Relaxed surfaces of Ra3In2P4O16 (P21/c)

Miller indices refer to the conventional cell with roughly a = 9.0 Å, b = 9.8 Å, c = 9.2 Å, beta = 115.5°. A slab's termination, or an adsorbate's site, needn't be the most stable one. Unless it was free, the lattice is the bulk crystal's, which may come from another functional.

A (010) slab (8 In, 64 O, 16 P and 12 Ra atoms), relaxed in r2SCAN:
100
Lattice="8.8777 0 0 -3.8752 8.4904 0 0 0 34.7844" pbc="T T F"
O 7.513 2.056 7.914
O 0.457 0.269 8.16
O 3.656 4.491 8.428
Ra 3.01 0.017 8.54
P 8.108 0.949 8.724
O 4.616 2.152 8.688
O 3.139 8.282 9.029
In 3.738 6.339 9.298
P 3.803 3.231 9.379
O 2.402 2.613 9.665
Ra -1.749 4.05 9.724
O 0.291 6.262 9.762
O 5.696 6.533 9.961
O -0.525 1.544 10.189
O 4.516 3.709 10.647
O 2.539 5.92 10.92
O 1.822 0.005 11.043
P 0.993 5.751 11.019
In 1.224 2.125 11.343
O 0.62 4.282 11.276
P -2.876 7.229 11.345
Ra 6.221 0.478 11.883
O -2.089 6.151 12.108
O 4.7 7.524 12.089
O 0.682 6.661 12.24
O 6.665 3.25 12.695
O 2.788 2.225 12.794
O -0.133 1.928 12.975
Ra 4.262 4.649 13.155
P -1.05 2.999 13.642
In -0.713 6.339 13.771
O -1.271 8.425 13.877
P 2.998 1.405 14.104
O -0.259 4.249 14.06
O 4.515 1.55 14.394
O 2.796 6.549 14.597
O -2.493 5.994 14.932
O 7.386 2.288 14.954
Ra 4.97 8.398 14.969
O 2.144 1.943 15.247
O 0.429 6.729 15.545
P 1.943 6.93 15.803
O 5.198 4.052 15.904
In 5.62 1.974 16.196
O 2.262 8.386 16.177
P 6.007 5.304 16.276
Ra 0.765 3.655 16.766
O 2.24 6.013 17.031
O 5.145 6.376 16.993
O -1.643 5.025 17.134
O 0.294 0.78 17.651
O 4.177 1.768 17.753
O 7.083 2.13 17.791
Ra -1.173 7.9 18.018
P 7.945 1.059 18.508
O 4.199 4.141 18.607
In 3.682 6.219 18.588
O 3.26 8.297 18.88
P 3.88 2.685 18.982
O 2.366 2.483 19.239
O 0.206 6.188 19.538
Ra 6.907 4.152 19.815
O 5.448 6.533 19.831
O -0.556 1.749 19.852
O 4.733 2.304 20.187
O 2.577 5.795 20.391
O 1.679 0.004 20.724
P 1.06 5.65 20.681
O 0.667 4.18 20.907
In 1.224 2.094 21.013
P -2.987 7.244 21.143
Ra 6.2 0.403 21.629
O -2.07 6.174 21.81
O 0.85 6.47 21.99
O 4.728 7.496 22.089
O 2.62 2.416 22.544
O -0.151 1.906 22.676
O 6.637 3.279 22.696
Ra 4.284 4.723 22.902
P -0.938 2.984 23.439
In -0.713 6.37 23.442
O 2.558 0.037 23.509
O -0.115 4.25 23.741
P 2.931 1.506 23.765
O 4.476 1.675 23.864
O 2.578 7.955 24.138
O -2.463 5.789 24.596
O 7.633 2.288 24.824
O 2.229 2.016 25.023
O 0.464 6.858 25.12
Ra -3.686 8.295 25.06
P 1.866 7.476 25.405
In 5.675 2.094 25.486
O 5.077 4.037 25.756
P 6.171 5.194 26.061
O 2.679 6.397 26.097
Ra 1.073 4.262 26.244
O 5.594 0.246 26.357
O -1.48 4.514 26.625
O 5.575 6.301 26.87

A (110) slab (8 In, 64 O, 16 P and 12 Ra atoms), relaxed in r2SCAN with the first 37 atoms held:
100
Lattice="9.333 0 0 3.6862 12.6346 0 0 0 28.8638" pbc="T T F"
O 7.419 1.986 12.073
In 9.799 10.363 12.126
O 7.985 6.246 12.284
O 9.355 8.284 12.267
O 3.803 5.746 12.509
O 11.919 10.162 12.465
O 2.752 2.638 12.615
O 9.964 4.074 12.611
O 4.688 8.769 12.671
O 5.315 1.242 13.188
P 1.422 2.973 13.342
P 3.78 9.825 13.375
O 0.648 1.679 13.551
O 4.55 11.112 13.654
Ra 10.933 6.573 13.849
O 7.442 3.882 14.171
O 9.701 10.982 14.187
Ra 6.752 12.58 14.222
Ra 4.666 3.736 14.432
Ra 6.267 7.526 14.641
O 1.891 3.59 14.693
O 3.318 9.125 14.677
Ra 7.732 0.899 15.015
O 8.469 8.995 15.21
O 8.685 5.793 15.313
P 7.911 4.499 15.521
P 9.24 10.282 15.489
O 4.018 6.23 15.676
O 6.581 4.834 16.248
O 8.331 11.337 16.193
O 8.702 3.398 16.253
O 5.53 1.726 16.354
O 10.433 9.945 16.398
O 1.348 1.226 16.58
O 3.665 11.823 16.597
In 3.22 9.744 16.738
O 1.914 5.486 16.79
O 10.052 3.593 7.949
O 11.072 8.717 8.03
Ra 10.106 12.431 8.552
Ra 1.785 6.064 8.713
O 8.508 1.661 8.842
O 12.266 10.872 8.788
P 9.437 2.855 9.11
P 11.593 9.542 9.186
O 7.868 11.602 9.595
O 1.289 2.204 9.98
O 8.712 3.902 10.005
O 3.272 8.618 9.965
O 10.407 9.988 10.106
O 9.263 6.849 10.204
O 3.667 4.34 10.368
O 5.03 6.411 10.39
O 5.726 10.601 10.531
In 3.227 2.262 10.641
In 5.213 8.525 10.643
O 5.274 1.72 10.657
P 7.002 11.442 10.806
O 7.246 8.239 10.908
Ra 3.742 12.523 10.917
O 2.772 0.209 11.285
P 4.575 5.247 11.269
P 8.451 7.403 11.332
O 10.258 12.412 11.526
O 5.744 4.397 11.838
P 6.1 1.212 11.869
In 7.892 4.135 11.87
O 7.734 10.905 12.077
In 1.423 3.367 16.795
P 3.239 6.254 16.97
O 5.259 9.209 17.134
O 3.526 2.976 17.167
O 2.77 7.679 17.418
P 0.896 0.077 17.476
P 4.757 2.19 17.589
Ra 9.251 7.478 17.65
O 6.54 7.289 18.042
O 5.797 11.901 18.029
In 7.92 11.565 18.148
In 6.109 5.166 18.189
O 4.058 5.726 18.204
P 6.008 8.704 18.375
O 4.473 0.99 18.548
O 5.647 3.123 18.514
O 9.457 0.493 18.737
O 7.268 9.588 18.657
O 10 3.482 18.769
O 8.067 5.155 18.847
O 12.07 10.218 18.832
O 9.782 11.417 19.137
O 5.139 8.684 19.64
P 9.223 4.456 19.681
Ra 7.328 1.478 19.837
P 10.836 10.463 19.769
O 10.133 5.627 20.095
O 10.254 9.095 20.1
Ra 2.819 7.217 20.225
Ra 4.7 11.213 20.415
O 8.577 3.654 20.803
O 11.442 11.233 20.968

A (100) slab (8 In, 64 O, 16 P and 12 Ra atoms), relaxed in r2SCAN with the first 46 atoms held:
100
Lattice="9.333 0 0 0 9.7163 0 0 0 31.8776" pbc="T T F"
Ra 3.066 1.809 12.289
Ra 7.732 3.049 12.289
O 3.566 6.032 12.483
O 8.233 8.543 12.483
O 0.864 0.317 12.79
O 5.53 4.541 12.79
O 6.015 0.558 13.283
O 1.348 4.3 13.283
P 4.76 5.709 13.398
P 0.093 8.865 13.398
O 5.668 6.971 13.531
O 1.002 7.603 13.531
O 4.645 2.113 14.599
O 9.311 2.745 14.599
P 5.553 0.851 14.732
P 0.887 4.007 14.732
O 4.299 5.416 14.847
O 8.965 9.159 14.847
O 0.116 5.175 15.34
O 4.783 9.4 15.34
O 6.747 1.174 15.647
O 2.081 3.684 15.647
Ra 7.247 6.668 15.841
Ra 2.581 7.907 15.841
In 8.867 1.236 16.036
In 4.2 3.622 16.036
O 1.611 0.904 16.487
O 6.278 3.954 16.487
O 3.732 2.005 17.408
O 8.399 2.853 17.408
O 4.999 7.003 17.466
O 0.332 7.571 17.466
O 8.423 0.055 17.809
P 2.402 1.283 17.753
P 7.069 3.575 17.753
O 3.756 4.804 17.809
Ra 5.647 0 18.103
Ra 0.98 4.858 18.103
O 7.537 4.913 18.397
O 2.871 9.662 18.397
P 4.225 6.141 18.453
P 8.891 8.433 18.453
O 1.628 2.145 18.74
O 6.295 2.713 18.74
O 2.895 6.863 18.798
O 7.561 7.711 18.798
In 3.341 1.128 8.163
In 8.007 3.73 8.163
O 5.389 1.032 8.307
O 0.723 3.826 8.307
O 7.552 1.913 9.133
O 2.886 2.945 9.133
O 8.697 6.877 9.384
O 4.03 7.697 9.384
P 6.163 1.347 9.609
P 1.496 3.511 9.609
O 2.684 0.097 9.851
O 7.351 4.762 9.851
Ra 4.598 5.14 9.984
Ra 9.265 9.435 9.984
O 6.558 0.09 10.391
O 1.892 4.768 10.391
P 7.896 6.149 10.417
P 3.229 8.425 10.417
O 5.438 2.354 10.487
O 0.772 2.504 10.487
O 6.596 6.88 10.803
O 1.929 7.694 10.803
O 8.694 5.719 11.671
O 4.027 8.855 11.671
In 1.43 6.075 12.113
In 6.097 8.499 12.113
O 5.007 5.785 19.724
O 0.341 8.79 19.724
In 7.074 6.107 20.146
In 2.408 8.467 20.146
Ra 8.643 1.976 20.62
Ra 3.976 2.882 20.62
O 9.145 6.106 20.741
O 4.479 8.469 20.741
O 6.21 0.54 20.932
O 1.544 4.318 20.932
O 2.258 0.471 21.403
O 6.924 4.387 21.403
O 2.135 6.751 21.394
O 6.802 7.824 21.394
P 1.043 5.63 21.552
P 5.71 8.945 21.552
O 0.151 0.565 22.751
O 4.817 4.293 22.751
P 1.688 0.444 22.868
P 6.354 4.414 22.868
O 0.78 5.59 23.049
O 5.446 8.984 23.049
O 6.647 5.77 23.53
Ra 3.837 6.809 23.481
Ra 8.503 7.765 23.481
O 1.981 8.804 23.53
O 2.278 1.631 23.599
O 6.945 3.227 23.599

A (102) slab (16 In, 128 O, 32 P and 24 Ra atoms), relaxed in r2SCAN with the first 92 atoms held:
200
Lattice="9.7163 0 0 0 23.2373 0 0 0 30.1364" pbc="T T F"
O 3.684 0.856 12.445
O 1.174 12.475 12.445
O 7.571 3.378 12.538
O 7.003 14.996 12.538
O 0.904 1.778 12.723
P 8.433 4.621 12.71
In 6.094 7.106 12.694
P 8.865 8.986 12.691
O 3.954 13.396 12.723
P 6.141 16.239 12.71
In 8.48 18.725 12.694
P 5.709 20.605 12.691
O 0.317 8.009 12.79
O 4.541 19.628 12.79
Ra 7.907 0.632 12.933
Ra 6.668 12.251 12.933
Ra 4.858 3.355 13.446
O 7.603 8.425 13.418
O 9.159 10.324 13.412
Ra 0 14.973 13.446
O 6.971 20.044 13.418
O 5.416 21.943 13.412
O 4.3 8.004 13.481
O 2.745 9.903 13.474
O 0.558 19.622 13.481
O 2.113 21.522 13.474
Ra 1.809 6.078 13.96
Ra 3.049 17.696 13.96
O 5.175 10.319 14.103
O 9.4 21.938 14.103
P 1.283 2.089 14.183
O 8.812 4.932 14.17
P 4.007 9.342 14.201
In 1.236 11.222 14.199
P 3.575 13.708 14.183
O 5.762 16.551 14.17
P 0.851 20.961 14.201
In 3.622 22.84 14.199
O 2.145 3.332 14.355
O 6.032 5.853 14.447
O 2.713 14.95 14.355
O 8.543 17.472 14.447
O 2.005 0.893 14.859
O 2.853 12.512 14.859
O 9.662 2.2 14.972
O 4.913 13.819 14.972
O 4.804 1.155 15.165
O 0.055 12.773 15.165
O 6.863 2.462 15.277
O 7.711 14.08 15.277
O 3.684 9.12 15.689
O 1.174 20.739 15.689
O 7.003 0.023 15.782
O 7.571 11.642 15.782
In 8.48 3.752 15.938
P 5.709 5.631 15.935
In 6.094 15.37 15.938
P 8.865 17.25 15.935
P 6.141 1.266 15.953
O 4.541 4.654 16.033
O 0.904 10.042 15.967
P 8.433 12.885 15.953
O 0.317 16.273 16.033
O 3.954 21.66 15.967
Ra 7.907 8.896 16.177
Ra 6.668 20.515 16.177
Ra 0 0 16.69
O 0.558 4.649 16.724
O 6.971 5.07 16.662
O 2.113 6.548 16.718
O 5.416 6.97 16.656
Ra 4.858 11.619 16.69
O 4.3 16.268 16.724
O 7.603 16.689 16.662
O 2.745 18.167 16.718
O 9.159 18.588 16.656
Ra 3.049 2.723 17.204
Ra 1.809 14.341 17.204
O 9.4 6.964 17.347
O 5.175 18.583 17.347
O 5.762 1.577 17.413
P 0.851 5.987 17.445
In 3.622 7.867 17.443
P 1.283 10.353 17.427
O 8.812 13.196 17.413
P 4.007 17.606 17.445
In 1.236 19.486 17.443
P 3.575 21.971 17.427
O 2.145 11.596 17.599
O 2.713 23.214 17.599
O 8.543 2.499 17.691
O 6.032 14.117 17.691
O 5.188 8.216 8.525
O 9.386 19.834 8.525
O 0.321 0.09 8.697
O 4.537 11.71 8.697
O 7.493 0.826 8.785
O 7.612 8.937 8.842
O 7.082 12.446 8.785
O 6.962 20.555 8.842
O 7.106 6.547 9.118
O 7.469 18.165 9.117
P 6.455 7.931 9.279
P 8.12 19.549 9.279
O 3.998 4.926 9.449
O 0.86 16.544 9.449
P 8.904 0.687 9.452
P 5.671 12.306 9.452
Ra 6.47 3.97 9.633
Ra 8.104 15.588 9.632
In 8.042 10.73 9.761
In 6.533 22.348 9.761
O 9.254 2.086 10.087
O 5.321 13.705 10.088
O 2.834 1.604 10.233
Ra 9.621 6.907 10.215
O 0.289 11.408 10.215
O 2.025 13.223 10.233
Ra 4.954 18.525 10.215
O 4.569 23.026 10.215
Ra 3.733 9.511 10.326
Ra 1.125 21.129 10.326
O 6.062 11.264 10.618
O 8.513 22.882 10.619
O 2.174 18.347 10.749
P 3.542 5.453 10.782
O 2.685 6.728 10.75
O 6.101 8.163 10.807
P 1.316 17.071 10.782
O 8.474 19.781 10.807
P 4.089 1.075 10.963
O 5.27 2.056 10.988
In 1.317 2.85 11.022
P 0.769 12.694 10.963
O 9.305 13.676 10.988
In 3.542 14.469 11.022
O 8.601 9.251 11.212
O 5.973 20.87 11.212
O 2.701 4.344 11.55
O 2.158 15.962 11.55
O 4.776 5.617 11.744
O 0.083 17.236 11.744
O 0.032 4.515 11.848
O 4.827 16.134 11.848
O 7.716 5.826 12.034
O 6.858 17.445 12.034
O 2 9.147 18.103
O 2.858 20.766 18.103
O 9.685 10.458 18.288
O 4.89 22.077 18.288
O 4.941 9.356 18.392
O 9.633 20.975 18.392
O 7.016 10.629 18.587
O 7.559 22.248 18.586
O 1.115 5.722 18.924
O 3.743 17.341 18.924
In 6.174 0.505 19.115
O 0.411 1.298 19.148
In 8.399 12.123 19.115
O 4.446 12.918 19.148
P 8.947 2.28 19.173
P 5.627 13.899 19.173
O 3.615 6.811 19.33
O 1.243 18.43 19.33
O 7.031 8.245 19.389
P 6.174 9.521 19.355
O 7.543 19.864 19.388
P 8.4 21.14 19.355
O 3.654 3.71 19.518
O 1.203 15.329 19.518
Ra 5.982 5.464 19.812
Ra 8.592 17.083 19.811
O 7.691 1.751 19.904
O 9.427 3.566 19.921
Ra 0.095 8.067 19.921
O 6.882 13.369 19.904
O 5.147 15.185 19.921
Ra 4.762 19.685 19.921
O 4.395 1.269 20.049
O 0.462 12.888 20.049
In 1.674 4.244 20.376
In 3.183 15.863 20.376
Ra 3.244 11.005 20.503
Ra 1.613 22.624 20.504
P 4.045 2.668 20.684
O 5.716 10.048 20.687
P 0.812 14.287 20.684
O 8.857 21.667 20.687
P 3.26 7.044 20.858
P 1.597 18.663 20.858
O 2.61 8.428 21.02
O 2.248 20.046 21.02
O 2.102 6.038 21.295
O 2.755 17.657 21.295
O 2.634 2.528 21.351
O 5.179 3.264 21.44
O 2.223 14.148 21.351
O 9.394 14.884 21.439
O 4.527 6.758 21.613
O 0.331 18.377 21.612

A (111) slab (12 In, 96 O, 24 P and 18 Ra atoms), relaxed in r2SCAN with the first 52 atoms held:
150
Lattice="13.1613 0 0 4.559 12.6778 0 0 0 29.0877" pbc="T T F"
Ra 7.173 4.867 12.349
Ra 9.453 11.206 12.349
O 12.376 2.402 12.656
O 7.106 0.289 12.787
Ra 13.539 10.895 12.764
In 10.256 2.335 12.855
O 5.802 2.414 12.871
O 1.554 1.744 13.005
In 3.636 2.298 12.96
O 4.491 5.742 13.164
O 11.261 5.963 13.207
O 10.37 8.791 13.407
O 8.171 2.506 13.456
O 4.657 8.642 13.509
P 6.92 1.587 13.561
P 13.481 2.303 13.754
O 10.316 0.53 14.024
O 15.566 9.689 14.094
O 3.944 0.579 14.224
O 13.754 3.667 14.38
O 10.477 3.84 14.405
P 10.426 5.391 14.368
O 8.966 5.824 14.363
Ra 13.932 6.369 14.399
O 3.743 3.743 14.523
P 3.856 9.495 14.523
P 4.502 5.107 14.565
O 4.615 10.858 14.565
Ra 7.587 8.233 14.688
O 12.553 8.777 14.725
P 11.093 9.211 14.72
O 11.042 10.762 14.682
O 7.765 10.934 14.707
O 13.016 1.344 14.863
O 5.953 4.913 14.993
O 6.644 1.394 15.064
P 8.038 12.298 15.334
P 10.04 0.337 15.527
O 3.701 5.959 15.578
O 13.348 12.095 15.631
O 11.149 5.811 15.681
O 10.258 8.638 15.881
O 3.867 8.859 15.924
O 2.244 0.179 16.082
In 4.722 12.303 16.127
O 15.717 12.187 16.217
In 11.263 12.266 16.233
O 9.854 1.635 16.301
Ra 7.98 3.707 16.323
O 9.143 12.199 16.432
Ra 12.066 3.395 16.738
Ra 14.346 9.734 16.738
Ra 12.922 0.05 7.988
O 4.801 8.056 8.111
O 16.348 10.048 8.28
O 9.801 10.215 8.274
Ra 6.23 5.895 8.626
O 12.282 9.742 8.628
O 5.661 10.382 8.588
O 10.331 0.306 8.672
O 4.183 0.802 8.719
P 4.482 9.315 8.854
In 7.834 10.12 8.965
O 2.902 4.022 9.091
In 14.352 9.718 9.063
P 10.962 10.157 9.346
O 10.915 3.6 9.396
O 8.491 4.575 9.575
O 7.698 8.17 9.584
O 1.776 1.023 9.673
O 14.415 7.785 9.683
P 3.237 0.59 9.861
Ra 6.637 1.506 10.023
O 11.15 11.511 10.032
P 10.543 0.035 10.15
O 5.251 3.857 10.129
P 9.941 4.487 10.144
O 7.665 11.703 10.199
Ra 13.587 3.525 10.337
P 3.773 4.368 10.271
O 3.944 5.928 10.334
O 10.549 5.92 10.251
O 12.063 0.058 10.446
O 4.303 9.182 10.379
O 10.467 9.17 10.428
O 14.614 11.217 10.418
P 14.049 7.383 11.141
P 7.446 8.095 11.132
O 9.759 0.886 11.156
O 3.893 1.055 11.198
O 13.776 5.916 11.314
O 6.202 7.199 11.283
O 3.123 3.824 11.568
O 9.72 3.939 11.609
O 12.819 8.208 11.617
In 10.781 7.403 11.677
O 7.252 9.491 11.699
In 4.099 7.413 11.806
O 8.569 7.36 11.861
Ra 5.344 11.61 12.002
O 15.213 7.806 12.083
O 6.325 7.228 16.996
O 12.987 7.194 17.185
O 8.681 6.693 17.32
In 4.225 7.172 17.255
In 10.783 7.202 17.378
Ra 3.243 2.899 17.548
O 11.767 10.632 17.475
O 14.289 5.082 17.638
O 5.244 10.812 17.653
O 12.881 0.904 17.799
O 7.245 0.966 17.884
O 15.308 7.432 17.908
P 14.062 6.529 18.044
P 7.446 7.196 18.07
O 6.17 3.25 18.231
O 10.897 5.432 18.596
O 4.079 5.51 18.715
P 6.343 1.775 18.84
O 7.625 8.538 18.761
O 4.482 8.624 18.816
O 13.794 2.831 18.941
O 10.316 3.066 18.945
O 11.062 8.632 18.853
P 11.616 10.082 18.937
P 4.556 10.206 18.879
Ra 8.116 11.399 18.897
Ra 10.22 0.431 19.035
O 4.959 1.205 19.004
O 16.24 10.658 19.009
O 1.865 0.741 19.185
P 13.606 1.253 19.151
O 7.001 6.195 19.184
O 13.093 10.035 19.457
O 13.697 6.537 19.571
P 10.482 4.404 19.676
O 10.693 10.939 19.763
In 7.069 4.242 19.962
O 7.146 2.115 20.141
In 13.691 4.497 20.065
P 3.896 5.37 20.249
O 5.377 10.439 20.158
O 12.659 0.963 20.277
O 9.139 4.728 20.394
O 2.646 4.46 20.495
Ra 15.067 8.731 20.517
O 11.674 4.37 20.702
O 5.189 4.724 20.851
O 3.708 6.728 20.943
Ra 6.109 8.05 20.951
